Relaxed structures: P-4m2 Si3Ge(112) [diamond structure (110)] on C2/m Zn2V2O7(021)

2 cells of Si3Ge(112) on 2 of Zn2V2O7(021), with [11-1] along [11-2]; the film is strained by +1.6% and −4.0% in the plane and +1.1% along its normal. The learned potential PET-MAD placed the film on the substrate, for up to three pairs of terminations. DFT then relaxed up to 6 Å on each side of the interface, with the rest of the substrate held and the rest of the film rigid, and the same atoms of each slab alone.

The interface (Ge24H8O84Si72V24Zn24), relaxed in r2SCAN+rVV10:
236
Lattice="4.4267 6.4144 0 -8.4696 6.4144 0 0 0 57.6" pbc="T T F"
O -3.42 5.713 7.287
O 3.028 5.713 7.287
O -5.553 4.731 8.682
O 0.895 4.731 8.682
O -6.79 7.348 8.733
O -0.342 7.348 8.733
V -3.593 5.232 8.772
V 2.855 5.232 8.772
O -3.49 3.383 9.049
O -5.511 9.797 9.049
Zn 1.151 2.752 9.097
Zn -0.87 9.166 9.097
O -1.8 5.158 9.331
O -3.821 11.573 9.331
V -6.717 5.83 9.434
V -0.268 5.83 9.434
Zn -2.253 2.13 9.647
Zn -4.274 8.544 9.647
O -4.038 6.627 9.799
O 2.41 6.627 9.799
O -0.398 2.641 10.252
O -2.419 9.055 10.252
O -6.402 5.936 11.133
O 0.046 5.936 11.133
O -2.477 2.116 11.707
O -4.498 8.53 11.707
Zn -4.509 6.421 11.813
Zn 1.939 6.421 11.813
V -0.273 2.527 11.998
V -2.294 8.942 11.998
O 1.443 2.941 12.176
O -3.202 4.928 12.193
O 3.246 4.928 12.193
O -0.578 9.356 12.176
O -0.305 0.972 12.57
V -3.368 3.301 12.645
O -2.327 7.386 12.57
V -5.389 9.715 12.645
Zn -7.597 5.775 12.712
Zn -1.149 5.775 12.712
O -0.956 3.747 13.037
O -2.978 10.161 13.037
O -5.629 6.456 13.5
O 0.819 6.456 13.5
O -3.224 3.057 14.314
O -5.246 9.471 14.314
O -1.354 5.757 14.786
O -3.375 12.172 14.786
Zn -1.203 3.712 15.096
Zn -3.224 10.127 15.096
V -5.504 6.202 15.177
V 0.944 6.202 15.177
O 0 2.147 15.35
O -2.022 8.562 15.35
O -3.825 6.567 15.497
O 2.623 6.567 15.497
O -5.629 4.573 15.645
O 0.819 4.573 15.645
V -0.125 0.518 15.818
V -2.147 6.932 15.818
Zn 2.022 3.008 15.898
Zn 0 9.422 15.898
O -6.297 7.377 16.208
O 0.151 7.377 16.208
O -2.405 3.663 16.681
O -4.426 10.078 16.681
O 0 0.264 17.494
O -2.022 6.679 17.494
O 1.871 2.965 17.966
O -0.151 9.379 17.966
Zn -6.448 7.334 18.276
Zn 0 7.334 18.276
V -2.28 3.409 18.357
V -4.301 9.824 18.357
O -5.246 5.769 18.53
O 1.202 5.769 18.53
O -0.601 3.775 18.677
O -2.623 10.189 18.677
O -4.426 8.194 18.825
O 2.022 8.194 18.825
V -5.371 4.14 18.998
V 1.077 4.14 18.998
Zn -3.224 6.63 19.079
Zn 3.224 6.63 19.079
O -3.073 4.585 19.389
O -5.095 10.999 19.389
O -7.65 7.285 19.861
O -1.202 7.285 19.861
O 1.202 3.886 20.674
O -0.819 10.3 20.674
O 2.924 6.674 21.101
O -3.364 6.583 21.177
Zn -3.279 4.553 21.436
Zn 3.155 4.618 21.429
V -7.474 6.959 21.526
V -1.243 7.081 21.535
O -2.026 3.006 21.679
O -4.47 9.294 21.833
O -5.803 7.031 21.912
O -1.218 5.457 22.004
O 0.411 7.607 21.975
O -3.36 11.706 21.992
Zn -0.122 3.823 22.132
V 2.117 7.799 22.133
V -4.189 7.737 22.303
Zn -2.001 10.271 22.255
O 0.278 1.819 22.465
O -2.155 8.298 22.492
O 1.816 4.94 22.885
O -4.438 4.309 23.085
O 2.473 7.602 23.797
O -4.12 7.495 24.052
O -0.087 3.969 24.339
Zn 0.003 1.82 24.448
V 1.877 4.353 24.443
O -6.424 9.114 24.475
O -2.064 10.156 24.469
O -7.173 6.605 24.68
O -0.993 6.757 24.71
O -4.802 11.187 24.744
V -4.398 4.113 24.753
O -2.626 4.585 24.883
Zn -2.438 8.14 24.897
V -3.154 11.427 25.057
V -1.093 5.176 25.223
Zn -5.459 7.539 25.516
Zn 1.675 7.44 25.56
O 0.39 8.909 25.853
O -4.893 5.397 26.032
O 1.283 5.487 25.959
O -0.99 1.781 26.181
O -3.121 11.325 26.785
Ge -2.333 8.056 27.394
Ge 2.092 4.696 27.548
Si -6.363 8.656 27.451
Si -0.172 9.052 27.472
Si -0.139 1.552 27.586
Si -4.315 4.978 27.587
Si -2.055 5.657 27.579
Si -4.203 12.042 27.844
Ge 1.015 8.061 29.354
Si -1.187 2.46 29.478
Si -1.159 4.816 29.546
Si 1.007 5.64 29.489
Si -5.451 5.742 29.506
Si -3.243 8.786 29.495
Si -5.469 8.095 29.55
Ge -3.177 11.161 29.734
Si -0.002 8.826 31.43
Ge -0.189 1.636 31.478
Ge -4.397 4.826 31.458
Si 2.036 4.858 31.468
Si -2.193 5.665 31.469
Si -2.19 8.023 31.456
Si -6.463 8.912 31.487
Si -4.269 12.079 31.578
Ge -1.177 4.837 33.443
Si 1.027 5.67 33.422
Ge -5.412 8.044 33.443
Si 1.031 8.037 33.437
Si -3.208 8.877 33.422
Si -3.204 11.245 33.437
Si -1.223 2.439 33.458
Si -5.458 5.646 33.458
Si -0.177 1.616 35.397
Si -4.412 4.823 35.397
Ge 2.042 4.829 35.404
Si -2.239 5.638 35.419
Ge -2.193 8.036 35.404
Si -6.474 8.846 35.419
Si 0.011 8.869 35.382
Si -4.224 12.076 35.382
Si -1.196 2.447 37.343
Si -5.431 5.655 37.343
Si -1.193 4.815 37.358
Si 0.98 5.631 37.379
Si -5.428 8.023 37.358
Ge 1.026 8.029 37.365
Si -3.255 8.838 37.379
Ge -3.209 11.236 37.365
Ge -0.182 1.607 39.325
Ge -4.417 4.814 39.325
Si 2.026 4.808 39.318
Si -2.212 5.647 39.304
Si -2.209 8.015 39.318
Si -0.036 8.831 39.34
Si -6.447 8.854 39.304
Si -4.271 12.038 39.34
Si -1.244 2.409 41.3
Ge -1.198 4.807 41.286
Si -5.479 5.616 41.3
Si 1.006 5.64 41.264
Ge -5.433 8.014 41.286
Si 1.01 8.008 41.279
Si -3.228 8.847 41.264
Si -3.225 11.215 41.279
Si -0.198 1.586 43.24
Si -4.433 4.793 43.24
Ge 2.021 4.799 43.246
Ge -2.214 8.006 43.246
Si -0.01 8.839 43.225
Si -4.244 12.046 43.225
Si -2.26 5.608 43.261
Si -6.495 8.816 43.261
Si -1.21 2.436 45.175
Si -1.209 4.799 45.194
Si -5.445 5.643 45.175
Si 0.964 5.607 45.22
Si -5.444 8.006 45.194
Ge 1.016 8.007 45.202
Si -3.271 8.815 45.22
Ge -3.218 11.214 45.202
Si 2.019 4.795 47.145
Si -2.218 5.638 47.139
Si -2.216 8.002 47.145
Si -6.453 8.846 47.139
Ge -0.196 1.603 47.162
Ge -4.431 4.81 47.162
Si -0.044 8.822 47.17
Si -4.279 12.03 47.17
Si -1.264 2.426 49.122
Ge -1.188 4.803 49.111
Si -5.499 5.633 49.122
Si 1.018 5.639 49.087
Ge -5.423 8.01 49.111
Si 1 7.989 49.092
Si -3.216 8.847 49.087
Si -3.235 11.197 49.092
H -0.493 1.918 50.295
H -4.728 5.125 50.295
H 1.783 5.146 50.272
H -1.971 5.346 50.316
H -2.452 8.354 50.272
H 0.23 8.458 50.284
H -6.206 8.553 50.316
H -4.005 11.665 50.284

The strained slab of P-4m2 Si3Ge(112) [diamond structure (110)] alone (Ge24H8Si72), relaxed in r2SCAN+rVV10:
104
Lattice="4.4267 6.4144 0 -8.4696 6.4144 0 0 0 38.4" pbc="T T F"
Ge 1.721 4.943 7.629
Ge -2.723 7.961 7.59
Si -4.777 4.75 7.775
Si -0.27 1.665 7.958
Si 1.729 2.697 8.531
Si -2.773 5.67 8.475
Si 3.773 5.822 8.489
Si -0.706 8.892 8.475
Si -1.302 2.474 9.91
Si 1.004 5.604 9.937
Si -5.366 5.731 9.89
Si -3.044 8.88 9.947
Si -1.225 4.825 10.002
Ge 0.902 8.006 9.989
Si -5.282 8.088 10
Ge -3.175 11.28 10.006
Ge -0.221 1.644 11.916
Si 2.02 4.836 11.932
Ge -4.437 4.851 11.937
Si -6.444 8.881 11.926
Si -2.214 5.674 11.966
Si -2.182 8.04 11.97
Si -0.015 8.857 12.017
Si -4.264 12.069 11.997
Si -1.226 2.442 13.947
Ge -1.18 4.84 13.932
Si -5.461 5.649 13.947
Si 1.025 5.673 13.911
Ge -5.415 8.047 13.932
Si 1.028 8.041 13.925
Si -3.21 8.88 13.911
Si -3.206 11.248 13.925
Si -0.179 1.619 15.886
Si -4.414 4.826 15.886
Ge 2.039 4.832 15.893
Si -2.242 5.641 15.908
Ge -2.196 8.04 15.893
Si -6.477 8.849 15.908
Si 0.009 8.872 15.871
Si -4.226 12.08 15.871
Si -1.199 2.45 17.832
Si -1.195 4.818 17.847
Si -5.434 5.658 17.832
Si -5.43 8.026 17.847
Si 0.977 5.634 17.868
Ge 1.023 8.032 17.853
Si -3.258 8.841 17.868
Ge -3.212 11.239 17.853
Ge -0.185 1.61 19.814
Ge -4.419 4.817 19.814
Si 2.023 4.811 19.807
Si -2.215 5.65 19.792
Si -2.211 8.018 19.807
Si -0.039 8.834 19.829
Si -6.45 8.857 19.792
Si -4.274 12.041 19.829
Si -1.247 2.412 21.789
Ge -1.201 4.81 21.775
Si -5.481 5.619 21.789
Si 1.004 5.643 21.753
Ge -5.435 8.017 21.775
Si 1.008 8.011 21.768
Si -3.231 8.85 21.753
Si -3.227 11.218 21.768
Si -0.2 1.589 23.728
Si -4.435 4.796 23.728
Ge 2.018 4.802 23.735
Ge -2.216 8.009 23.735
Si -0.012 8.842 23.713
Si -4.247 12.05 23.713
Si -2.262 5.611 23.75
Si -6.497 8.819 23.75
Si -1.212 2.439 25.664
Si -1.211 4.802 25.683
Si -5.447 5.646 25.664
Si 0.961 5.611 25.709
Si -5.446 8.009 25.683
Ge 1.014 8.01 25.691
Si -3.274 8.818 25.709
Ge -3.221 11.217 25.691
Si 2.016 4.798 27.634
Si -2.22 5.642 27.627
Si -2.219 8.005 27.634
Si -6.455 8.849 27.627
Ge -0.199 1.606 27.651
Ge -4.434 4.813 27.651
Si -0.047 8.825 27.659
Si -4.282 12.033 27.659
Si -1.267 2.429 29.611
Ge -1.191 4.806 29.599
Si -5.502 5.636 29.611
Si 1.016 5.642 29.576
Ge -5.425 8.013 29.599
Si 0.998 7.992 29.581
Si -3.219 8.85 29.576
Si -3.237 11.2 29.581
H -0.495 1.921 30.784
H -4.73 5.128 30.784
H 1.78 5.15 30.761
H -1.974 5.349 30.805
H -2.454 8.357 30.761
H 0.227 8.461 30.772
H -6.208 8.556 30.805
H -4.008 11.668 30.772
